Relaxed surfaces of CoSbSe (Pbca)

Miller indices refer to the conventional cell with roughly a = 6.0 Å, b = 6.1 Å, c = 12.0 Å. A slab's termination, or an adsorbate's site, needn't be the most stable one. Unless it was free, the lattice is the bulk crystal's, which may come from another functional.

A (001) slab (8 Co, 8 Sb and 8 Se atoms), relaxed in r2SCAN:
24
Lattice="5.9947 0 0 0 6.1065 0 0 0 24.7031" pbc="T T F"
Se 5.15 2.077 7.175
Se 3.842 5.13 7.175
Co 3.132 1.112 7.95
Co 5.86 4.166 7.95
Sb 0.758 0.384 8.488
Sb 2.239 3.437 8.488
Sb 3.76 0.244 10.17
Sb 5.232 3.297 10.17
Co 0.05 1.024 10.883
Co 2.948 4.077 10.883
Se 2.2 1.899 11.557
Se 0.797 4.952 11.557
Se 5.197 1.154 13.146
Se 3.795 4.207 13.146
Co 3.047 2.029 13.82
Co 5.945 5.083 13.82
Sb 0.762 2.809 14.533
Sb 2.235 5.862 14.533
Sb 3.755 2.669 16.215
Sb 5.237 5.723 16.215
Co 0.135 1.941 16.753
Co 2.863 4.994 16.753
Se 2.153 0.977 17.528
Se 0.845 4.03 17.528

A (010) slab (16 Co, 16 Sb and 16 Se atoms), relaxed in r2SCAN:
48
Lattice="5.9947 0 0 0 11.9969 0 0 0 25.9775" pbc="T T F"
Sb 3.924 8.343 7.197
Sb 0.927 9.652 7.197
Se 2.18 0.767 8.106
Se 5.178 5.232 8.106
Co 0.045 7.417 8.083
Co 3.043 10.579 8.083
Se 2.237 6.753 8.609
Se 5.235 11.242 8.609
Co 0.147 1.372 9.107
Co 3.144 4.627 9.107
Sb 3.788 2.196 9.646
Sb 0.791 3.803 9.646
Sb 5.228 8.24 10.2
Sb 2.231 9.756 10.2
Co 2.979 7.404 10.939
Co 5.977 10.591 10.939
Se 0.851 0.764 11.164
Se 3.848 5.234 11.164
Se 0.809 6.767 11.799
Se 3.806 11.228 11.799
Co 2.978 1.461 12.003
Co 5.975 4.538 12.003
Sb 5.257 2.203 12.735
Sb 2.26 3.795 12.735
Sb 3.735 8.202 13.243
Sb 0.737 9.793 13.243
Co 0.02 7.459 13.974
Co 3.017 10.536 13.974
Se 2.188 0.768 14.178
Se 5.186 5.23 14.178
Se 2.146 6.763 14.814
Se 5.144 11.233 14.814
Co 0.018 1.406 15.039
Co 3.015 4.592 15.039
Sb 3.764 2.241 15.778
Sb 0.767 3.757 15.778
Sb 5.204 8.194 16.331
Sb 2.207 9.801 16.331
Co 2.85 7.37 16.871
Co 5.848 10.625 16.871
Se 0.76 0.755 17.368
Se 3.757 5.244 17.368
Co 2.952 1.418 17.895
Co 5.949 4.58 17.895
Se 0.817 6.765 17.872
Se 3.814 11.23 17.872
Sb 5.068 2.345 18.78
Sb 2.071 3.654 18.78
